Relaxed structures from a DFT study of AlF3 adsorbed on hydroxylated α-Al2O3(0001), with 15.3 bridging OH per nm²

They can include metastable forms and reference structures, such as a clean host or a free molecule. Learned potentials proposed many of the starting structures, and made any amorphous part.

The free adsorbate (AlF3), relaxed in r2SCAN+rVV10:
4
AlF3
Al 0 0.001 0
F 0.763 0.995 1.038
F -0.104 -1.59 0.326
F -0.659 0.594 -1.364
